Relaxed structures from a DFT study of the aqueous equilibrium [Ir(OH)3(H2O)3] ⇌ [Ir(OH)4(H2O)2]⁻ + H⁺

They can include metastable forms and fragments. Learned potentials proposed many of the starting structures.

A dissolved species (9 H, 1 Ir and 6 O atoms, singlet), relaxed in B3LYP-D4 in a continuum of water:
16
pbc="F F F"
Ir 0.028 -0.019 -0.041
O 1.991 -0.46 0.005
O 0.2 0.976 -1.782
O -0.18 -1.053 1.827
O -0.426 -1.744 -0.973
O 0.486 1.811 0.981
O -2.062 0.464 -0.054
H 2.105 -1.287 -0.489
H 1.116 0.867 -2.081
H -0.688 -1.878 1.731
H 0.7 -1.334 2.136
H -0.346 -1.579 -1.925
H 0.533 2.537 0.334
H 1.366 1.787 1.396
H -2.563 -0.291 -0.41
H -2.261 1.203 -0.655

A dissolved species (9 H, 1 Ir and 6 O atoms, singlet), relaxed in B3LYP-D4 in a continuum of water:
16
pbc="F F F"
Ir -0.054 -0.105 0.017
O 1.288 -1.531 -0.438
O -1.572 -1.388 -0.309
O 1.553 1.277 0.346
O 0.015 -0.544 1.98
O -0.119 0.401 -2.067
O -1.484 1.429 0.497
H 0.564 -1.337 2.071
H -1.754 -1.827 0.536
H 0.53 -0.145 -2.546
H -1.842 1.31 1.394
H 2.358 1.04 -0.146
H 0.778 -2.331 -0.644
H -0.977 0.184 -2.472
H 1.811 1.246 1.285
H -1.096 2.321 0.497

A dissolved species with 12 outer waters (33 H, 1 Ir and 18 O atoms, singlet), relaxed in B3LYP-D4 in a continuum of water:
52
pbc="F F F"
Ir 0.012 0.035 0.101
O 1.969 -0.379 -0.288
O -0.285 0.467 -1.869
O 0.282 -0.436 2.14
O -0.47 -1.909 -0.301
O 0.5 2.029 0.555
O -1.988 0.558 0.517
H 2.081 -1.334 -0.409
H 0.53 0.249 -2.346
H -0.594 -0.68 2.551
H 0.897 -1.214 2.29
H -0.734 -1.958 -1.232
H 1.013 2.502 -0.163
H 1.051 2.074 1.38
H -2.666 -0.024 0.061
H -2.199 1.492 0.229
O 3.818 0.499 1.387
H 3.13 0.152 0.742
H 4.372 1.099 0.866
O 1.953 -2.458 2.525
H 1.626 -3.074 3.199
H 1.876 -2.947 1.663
O -0.836 2.947 -2.422
H -0.64 1.965 -2.263
H -1.177 3.014 -3.327
O 3.032 1.023 -2.261
H 3.994 1.017 -2.145
H 2.667 0.445 -1.524
O -2.501 -2.872 1.023
H -2.437 -3.835 1.099
H -1.676 -2.566 0.524
O 1.89 1.765 2.864
H 1.296 0.992 2.951
H 2.686 1.377 2.421
O -2.228 -0.936 2.952
H -2.388 -1.736 2.395
H -2.462 -0.206 2.347
O 1.745 3.293 -1.432
H 2.26 2.535 -1.809
H 0.92 3.331 -1.965
O -2.319 -0.837 -2.977
H -1.547 -0.319 -2.599
H -2.727 -0.253 -3.634
O 1.612 -3.455 0.046
H 1.407 -4.387 -0.117
H 0.761 -2.941 -0.128
O -2.601 3.013 -0.353
H -2.324 3.703 0.269
H -1.993 3.105 -1.131
O -3.77 -1.026 -0.665
H -3.317 -1.056 -1.544
H -3.5 -1.843 -0.194

A dissolved species with 12 outer waters (33 H, 1 Ir and 18 O atoms, singlet), relaxed in B3LYP-D4 in a continuum of water:
52
pbc="F F F"
Ir -0.281 0.018 1.12
O 1.761 0.022 0.974
O -0.405 0.716 -0.792
O -0.19 -0.647 3.125
O -0.375 -1.915 0.457
O -0.185 1.991 1.845
O -2.378 -0.012 1.347
H 2.037 -0.897 0.817
H 0.322 1.345 -0.91
H -0.339 -1.629 3.167
H 0.72 -0.461 3.478
H -0.977 -1.964 -0.301
H -1.057 2.429 1.696
H 0.486 2.56 1.362
H -2.841 -0.366 0.529
H -2.712 0.911 1.441
O -2.656 1.88 -1.379
H -1.745 1.471 -1.196
H -2.56 2.412 -2.182
O -0.116 -0.844 -2.93
H 0.794 -1.209 -2.878
H -0.202 -0.271 -2.114
O 2.327 0.22 3.542
H 3.02 -0.416 3.775
H 2.265 0.193 2.537
O 2.02 -2.781 -0.082
H 1.056 -2.531 0.093
H 2.115 -3.708 0.179
O 3.029 0.759 -1.285
H 2.534 0.557 -0.441
H 2.925 -0.056 -1.819
O 2.503 -1.727 -2.51
H 2.397 -2.239 -1.665
H 3.058 -2.267 -3.091
O 1.57 3.547 0.619
H 1.616 3.424 -0.364
H 1.346 4.481 0.751
O -0.828 -3.218 2.686
H -0.14 -3.89 2.802
H -0.706 -2.867 1.752
O -3.62 -0.714 -0.881
H -3.419 0.156 -1.287
H -3.103 -1.375 -1.403
O -2.157 -2.495 -2.387
H -1.837 -3.325 -2.003
H -1.342 -1.972 -2.622
O 1.871 3.045 -2.042
H 1.07 2.867 -2.556
H 2.291 2.154 -1.883
O -2.739 2.692 1.2
H -2.822 2.612 0.216
H -3.403 3.332 1.495

A dissolved species with 12 outer waters (33 H, 1 Ir and 18 O atoms, singlet), relaxed in B3LYP-D4 in a continuum of water:
52
pbc="F F F"
Ir -0.939 0.497 0.436
O 0.833 -0.48 0.172
O -0.78 1.372 -1.408
O -1.11 -0.365 2.355
O -1.985 -1.092 -0.317
O 0.108 2.17 1.193
O -2.74 1.539 0.804
H 0.635 -1.427 0.105
H -0.872 0.685 -2.097
H -0.826 -1.331 2.354
H -0.489 0.091 2.968
H -2.029 -0.98 -1.283
H 0.836 2.392 0.563
H 0.51 1.966 2.075
H -3.488 0.884 0.812
H -2.921 2.17 0.055
O -0.341 -2.906 2.353
H -0.238 -3.132 1.402
H 0.574 -2.914 2.725
O -2.716 3.115 -1.366
H -3.385 2.913 -2.037
H -1.956 2.47 -1.535
O 2.582 -0.388 2.099
H 3.42 -0.054 1.748
H 1.925 -0.404 1.324
O 2.492 -0.198 -1.817
H 3.36 -0.457 -1.472
H 1.861 -0.262 -1.029
O 1.534 2.529 -1.133
H 2.176 1.825 -1.34
H 0.649 2.103 -1.376
O 1.008 -2.352 -2.713
H 1.418 -2.876 -3.417
H 1.659 -1.641 -2.488
O -0.449 -3.259 -0.406
H 0.116 -3.091 -1.188
H -1.086 -2.485 -0.391
O 0.892 1.11 3.523
H 1.15 1.479 4.381
H 1.665 0.595 3.172
O 2.214 -2.749 3.392
H 2.472 -1.922 2.914
H 2.81 -3.435 3.055
O -4.332 -0.631 0.749
H -5.034 -0.654 0.082
H -3.498 -0.943 0.277
O -1.258 -0.843 -3.128
H -1.491 -0.752 -4.064
H -0.459 -1.423 -3.102
O 1.979 4.856 -2.51
H 1.727 4.686 -3.43
H 1.816 3.998 -2.044

A dissolved species (8 H, 1 Ir and 6 O atoms, charge -1, singlet), relaxed in B3LYP-D4 in a continuum of water:
15
pbc="F F F"
Ir -0.065 -0.031 0.023
O -0.489 -1.857 0.782
O 0.37 1.887 -0.834
O 0.257 0.75 1.916
O -0.327 -0.783 -1.89
O -1.965 0.659 0.085
O 1.958 -0.745 0.009
H -0.612 -1.704 -1.803
H -2.435 0.252 -0.658
H -0.588 1.1 2.233
H 0.839 2.45 -0.193
H -0.617 -1.741 1.736
H 1.931 -1.615 0.45
H -0.497 2.318 -0.954
H 2.24 -0.941 -0.903

A dissolved species (8 H, 1 Ir and 6 O atoms, charge -1, singlet), relaxed in B3LYP-D4 in a continuum of water:
15
pbc="F F F"
Ir 0.067 0.02 0.044
O -0.911 -1.668 0.744
O -0.643 1.145 1.569
O 1.751 -0.42 1.07
O -1.739 0.425 -1.049
O 0.802 -1.157 -1.597
O 1.04 1.674 -0.742
H 0.01 1.083 2.282
H 2.373 0.295 0.86
H -2.141 1.276 -0.807
H -1.248 -1.462 1.628
H 0.392 -2.039 -1.612
H 0.888 2.402 -0.121
H -2.395 -0.249 -0.794
H 1.753 -1.326 -1.474

A dissolved species (8 H, 1 Ir and 6 O atoms, charge -1, singlet), relaxed in B3LYP-D4 in a continuum of water:
15
pbc="F F F"
Ir 0.127 -0.148 -0.024
O 0.59 1.483 1.168
O 1.388 0.478 -1.475
O 1.52 -1.196 1.006
O -0.345 -1.818 -1.16
O -1.224 -0.857 1.486
O -1.342 0.942 -1.141
H 0.086 2.248 0.858
H 1.916 1.197 -1.096
H 1.963 -0.568 1.596
H 0.289 -1.862 -1.891
H -0.704 -1.47 2.039
H -1.474 -0.133 2.087
H -1.944 0.325 -1.595
H -0.846 1.379 -1.859

A dissolved species (8 H, 1 Ir and 6 O atoms, charge -1, singlet), relaxed in B3LYP-D4 in a continuum of water:
15
pbc="F F F"
Ir -0.223 -0.036 -0.003
O 1.032 0.864 1.484
O 1.316 -0.474 -1.43
O -1.692 0.41 1.314
O -1.416 -0.923 -1.375
O -0.542 1.821 -0.87
O 0.034 -1.903 0.863
H 0.065 1.916 -1.617
H 0.635 -1.809 1.616
H -1.857 -0.208 -1.859
H -1.9 -0.414 1.781
H 0.415 1.096 2.205
H 1.909 -1.174 -1.103
H 0.84 -0.881 -2.18
H 1.385 1.717 1.174

A dissolved species (8 H, 1 Ir and 6 O atoms, charge -1, singlet), relaxed in B3LYP-D4 in a continuum of water:
15
pbc="F F F"
Ir -0.16 -0.239 -0.012
O 0.186 0.026 2.102
O 0.384 1.784 -0.48
O -2.15 0.31 0.233
O -0.717 -2.14 0.417
O 1.819 -0.818 -0.195
O -0.446 -0.49 -1.996
H 0.041 0.941 2.396
H 1.108 -0.173 2.34
H 0.2 1.93 -1.426
H 1.346 1.907 -0.393
H -2.237 1.248 0.014
H 0.062 -2.692 0.251
H 1.968 -1.085 -1.114
H -1.405 -0.509 -2.136

A dissolved species (8 H, 1 Ir and 6 O atoms, charge -1, singlet), relaxed in B3LYP-D4 in a continuum of water:
15
pbc="F F F"
Ir 0.001 -0.213 -0.208
O 0.755 -1.13 -1.85
O 0.455 1.638 -1.017
O 1.974 -0.357 0.64
O -1.875 -0.141 -0.962
O -0.334 -2.097 0.602
O -0.837 0.717 1.535
H -0.817 -1.99 1.433
H -0.334 1.989 -1.455
H -1.794 0.814 1.377
H 2.143 0.301 1.336
H -1.885 0.476 -1.709
H 1.021 -0.417 -2.45
H -0.509 1.628 1.64
H 2.036 -1.22 1.087

A dissolved species (8 H, 1 Ir and 6 O atoms, charge -1, singlet), relaxed in B3LYP-D4 in a continuum of water:
15
pbc="F F F"
Ir -0.169 0.162 -0.306
O -0.078 0.641 1.792
O 1.035 -1.605 -0.053
O -1.871 -0.989 -0.024
O -0.294 -0.295 -2.276
O -1.276 1.839 -0.564
O 1.511 1.337 -0.635
H 0.565 1.357 1.939
H 0.244 -0.101 2.333
H 1.542 -1.602 0.777
H 0.458 -2.387 0.007
H -2.157 -0.894 0.896
H 0.402 0.218 -2.714
H -2.203 1.556 -0.54
H 2.291 0.765 -0.633

A dissolved species with 12 outer waters (32 H, 1 Ir and 18 O atoms, charge -1, singlet), relaxed in B3LYP-D4 in a continuum of water:
51
pbc="F F F"
Ir -0.019 0.025 -0.4
O -0.658 -1.639 0.599
O 0.652 1.715 -1.498
O 0.058 1.153 1.343
O -0.002 -1.062 -2.168
O -1.963 0.562 -0.749
O 1.998 -0.506 0.001
H -0.569 -1.846 -2.058
H -2.433 -0.231 -1.049
H -0.826 1.505 1.53
H 0.959 2.418 -0.86
H -1.259 -1.374 1.319
H 2.006 -1.163 0.755
H -0.114 2.09 -2.018
H 2.367 -0.978 -0.793
O 1.521 -2.241 1.965
H 0.644 -2.178 1.479
H 1.379 -1.612 2.705
O -0.636 0.186 -4.396
H -0.383 -0.307 -3.552
H 0.208 0.428 -4.806
O 3.06 1.222 -2.856
H 3.053 0.243 -2.834
H 2.174 1.452 -2.499
O 2.52 -1.508 -2.417
H 2.765 -2.425 -2.606
H 1.502 -1.457 -2.429
O 3.865 1.605 -0.118
H 3.776 1.606 -1.096
H 3.301 0.842 0.128
O 1.58 3.168 0.543
H 1.039 2.453 0.994
H 2.466 2.762 0.417
O -2.181 -0.864 3.063
H -2.512 -0.062 2.591
H -1.282 -0.618 3.378
O -1.81 -3.174 -1.191
H -1.412 -4.054 -1.123
H -1.405 -2.643 -0.437
O 0.498 -0.168 3.536
H 0.389 0.39 2.692
H 0.803 0.44 4.226
O -2.928 1.311 1.563
H -2.659 1.031 0.631
H -3.82 1.679 1.497
O -1.618 2.234 -2.799
H -1.921 1.633 -2.059
H -1.354 1.599 -3.505
O -3.838 -1.537 5.143
H -3.23 -1.265 4.411
H -3.748 -0.839 5.808

A dissolved species with 12 outer waters (32 H, 1 Ir and 18 O atoms, charge -1, singlet), relaxed in B3LYP-D4 in a continuum of water:
51
pbc="F F F"
Ir 0.038 -0.087 -0.409
O -0.349 -1.666 0.838
O 0.459 1.435 -1.806
O 0.284 1.161 1.225
O -0.133 -1.311 -2.081
O -1.955 0.381 -0.452
O 2.121 -0.471 -0.333
H -0.461 -2.182 -1.806
H -2.479 -0.388 -0.744
H -0.584 1.423 1.567
H 1.17 2.099 -1.577
H -0.87 -1.374 1.614
H 2.299 -1.187 0.33
H -0.359 1.923 -2.069
H 2.407 -0.831 -1.215
O -1.893 -0.945 3.166
H -2.29 -0.13 2.768
H -2.63 -1.568 3.244
O -1.634 -3.428 -0.585
H -1.753 -4.266 -0.115
H -1.162 -2.801 0.054
O -3.584 -1.779 -1.665
H -3.147 -1.408 -2.463
H -2.948 -2.444 -1.316
O -2.704 1.292 1.855
H -2.509 0.943 0.924
H -3.612 1.627 1.841
O 2.346 -1.389 -2.843
H 1.351 -1.452 -2.657
H 2.654 -2.303 -2.929
O 2.456 3.1 -1.257
H 2.329 3.986 -1.628
H 2.362 3.208 -0.267
O 1.747 0.062 3.156
H 1.957 -0.83 2.818
H 1.153 0.455 2.447
O -2.055 -0.516 -3.723
H -2.202 0.419 -3.491
H -1.286 -0.791 -3.135
O 1.988 3.17 1.356
H 2.713 2.784 1.896
H 1.307 2.431 1.302
O 3.858 1.738 2.912
H 4.038 2.12 3.784
H 3.13 1.076 3.065
O -2.091 2.096 -2.383
H -2.172 1.478 -1.582
H -2.58 2.902 -2.164
O 2.013 -2.311 1.626
H 2.226 -3.252 1.539
H 1.034 -2.197 1.369

A dissolved species with 12 outer waters (32 H, 1 Ir and 18 O atoms, charge -1, singlet), relaxed in B3LYP-D4 in a continuum of water:
51
pbc="F F F"
Ir 0.108 0.433 0.428
O -0.834 -1.23 1.148
O 1.107 2.118 -0.38
O 0.02 1.39 2.264
O 0.274 -0.527 -1.398
O -1.719 1.206 -0.082
O 1.992 -0.347 0.981
H 0.498 -1.454 -1.228
H -2.18 0.539 -0.613
H -0.894 1.677 2.425
H 1.418 2.698 0.364
H -1.333 -1.025 1.958
H 1.908 -1.337 1.011
H 0.449 2.656 -0.903
H 2.679 -0.137 0.289
O -3.058 1.489 2.23
H -2.872 0.668 2.727
H -2.619 1.357 1.343
O -1.821 -0.573 -2.93
H -1.667 -1.262 -3.594
H -0.997 -0.581 -2.338
O -2.223 -2.523 -0.695
H -1.755 -1.996 0.023
H -2.306 -1.896 -1.437
O 1.986 0.523 -3.018
H 1.324 0.064 -2.393
H 2.212 -0.14 -3.688
O 0.431 -0.293 4.227
H 0.335 0.359 3.458
H 0.955 -1.025 3.869
O 1.645 3.388 1.94
H 1.015 2.639 2.203
H 2.504 3.151 2.322
O -2.218 -0.791 3.735
H -1.286 -0.716 4.06
H -2.562 -1.624 4.09
O 1.171 -2.911 1.174
H 0.338 -2.358 1.288
H 1.01 -3.343 0.309
O -0.449 1.694 -4.01
H 0.452 1.386 -3.771
H -1.022 0.938 -3.75
O 3.775 0.34 -0.913
H 3.229 0.427 -1.733
H 4.428 -0.347 -1.113
O -0.963 3.178 -1.692
H -1.395 2.47 -1.131
H -0.822 2.741 -2.564
O 0.087 -3.953 -1.249
H -0.767 -3.467 -1.123
H 0.408 -3.674 -2.12

A dissolved species with 12 outer waters (32 H, 1 Ir and 18 O atoms, charge -1, singlet), relaxed in B3LYP-D4 in a continuum of water:
51
pbc="F F F"
Ir 0.187 0.24 0.79
O -0.638 -1.503 1.469
O 1.087 2.03 0.106
O 0.203 0.94 2.738
O 0.231 -0.46 -1.165
O -1.679 1.031 0.48
O 2.124 -0.521 1.147
H 0.367 -1.425 -1.182
H -2.255 0.378 0.045
H -0.698 1.223 2.978
H 1.446 2.516 0.894
H -0.967 -1.343 2.366
H 2.083 -1.512 1.123
H 0.385 2.616 -0.292
H 2.779 -0.234 0.451
O 1.425 -3.129 1.225
H 0.585 -2.62 1.428
H 1.267 -3.422 0.306
O -1.668 -0.107 -2.892
H -0.934 -0.268 -2.199
H -1.543 -0.792 -3.566
O -3.548 -0.764 -1.073
H -2.986 -0.507 -1.849
H -4.464 -0.598 -1.337
O 1.971 0.74 -2.659
H 1.297 0.226 -2.088
H 2.15 0.17 -3.422
O 1.786 2.983 2.528
H 2.676 2.712 2.801
H 1.184 2.195 2.745
O 0.256 -3.386 -1.355
H 0.221 -3.85 -2.204
H -0.681 -3.33 -1.033
O -2.138 -2.983 -0.12
H -1.624 -2.42 0.532
H -2.745 -2.335 -0.537
O -1.076 3.188 -0.942
H -1.456 2.379 -0.489
H -0.885 2.909 -1.867
O -0.321 2.25 -3.478
H 0.563 1.886 -3.256
H -0.897 1.454 -3.417
O 1.074 -0.974 4.366
H 1.35 -1.689 3.774
H 0.733 -0.26 3.75
O 3.84 0.389 -0.699
H 3.253 0.535 -1.486
H 4.496 -0.264 -0.987
O -2.668 1.655 2.826
H -2.357 1.44 1.89
H -2.788 2.615 2.837

A dissolved species with 12 outer waters (32 H, 1 Ir and 18 O atoms, charge -1, singlet), relaxed in B3LYP-D4 in a continuum of water:
51
pbc="F F F"
Ir 0.816 0.111 0.326
O 0.639 -1.89 0.716
O 1.073 2.163 -0.146
O 0.659 0.59 2.342
O 1.061 -0.302 -1.695
O -1.211 0.279 0.097
O 2.909 0.027 0.636
H 0.795 -1.221 -1.869
H -1.564 -0.449 -0.455
H -0.282 0.617 2.584
H 1.263 2.669 0.69
H 0 -2.03 1.441
H 3.127 -0.821 1.11
H 0.233 2.526 -0.518
H 3.37 -0.01 -0.244
O -2.719 0.042 -3.67
H -1.812 0.428 -3.684
H -3.26 0.738 -3.236
O -1.425 2.487 -1.28
H -1.023 2.198 -2.131
H -1.449 1.628 -0.744
O -0.213 1.174 -3.399
H 0.405 1.477 -4.078
H 0.32 0.593 -2.753
O -0.033 -3.034 -1.51
H 0.191 -3.975 -1.533
H 0.225 -2.694 -0.59
O 3.644 -0.107 -1.947
H 2.634 -0.176 -1.986
H 3.861 0.758 -2.326
O -2.468 -1.732 -1.53
H -1.659 -2.279 -1.644
H -2.535 -1.17 -2.337
O 1.497 -1.224 4.022
H 1.221 -0.473 3.399
H 1.672 -0.811 4.88
O -0.992 -2.342 3.159
H -1.517 -1.527 2.986
H -0.182 -2.021 3.608
O -2.248 0.032 2.465
H -1.946 0.139 1.503
H -3.179 0.294 2.497
O 2.954 -2.347 1.901
H 2.696 -2.047 2.798
H 2.069 -2.333 1.426
O 1.606 3.011 2.333
H 1.218 2.086 2.483
H 0.969 3.627 2.724
O -4 2.101 -2.22
H -4.288 2.854 -2.756
H -3.123 2.37 -1.849

A dissolved species with 12 outer waters (32 H, 1 Ir and 18 O atoms, charge -1, singlet), relaxed in B3LYP-D4 in a continuum of water:
51
pbc="F F F"
Ir -0.408 0.147 0.076
O -1.227 -1.69 0.422
O 0.413 2.051 -0.362
O 0.084 0.395 2.083
O -0.832 -0.095 -1.937
O -2.218 1.052 0.418
O 1.421 -0.788 -0.319
H -0.643 -1.023 -2.145
H -2.927 0.42 0.215
H -0.664 0.838 2.524
H 0.924 2.378 0.416
H -1.004 -1.978 1.32
H 1.848 -1.321 0.409
H -0.323 2.697 -0.532
H 2.114 -0.236 -0.782
O -0.337 -3.333 -1.399
H -0.699 -2.727 -0.673
H -1.074 -3.915 -1.638
O 0.264 -1.981 3.119
H 0.195 -1.021 2.797
H 0.306 -1.94 4.085
O -2.381 1.775 2.936
H -2.391 1.535 1.958
H -2.22 2.73 2.957
O -3.836 -1.496 -0.251
H -3.768 -1.063 -1.13
H -2.891 -1.639 0.025
O 0.953 1.182 -3.415
H 0.683 2.112 -3.441
H 0.249 0.722 -2.858
O -3.377 0.011 -2.589
H -2.391 0 -2.37
H -3.45 -0.425 -3.451
O 3.859 2.62 0.054
H 3.754 3.534 -0.253
H 3.177 2.509 0.757
O 2.423 -2.444 1.515
H 1.699 -2.377 2.185
H 2.213 -3.252 0.988
O 1.72 -4.576 -0.117
H 0.976 -4.166 -0.632
H 2.413 -4.749 -0.772
O 3.109 0.668 -1.759
H 2.4 0.977 -2.374
H 3.355 1.44 -1.197
O 1.878 2.245 1.939
H 1.7 2.924 2.606
H 1.212 1.49 2.108
O -1.909 3.297 -0.856
H -2.201 2.457 -0.379
H -2.174 4.029 -0.28
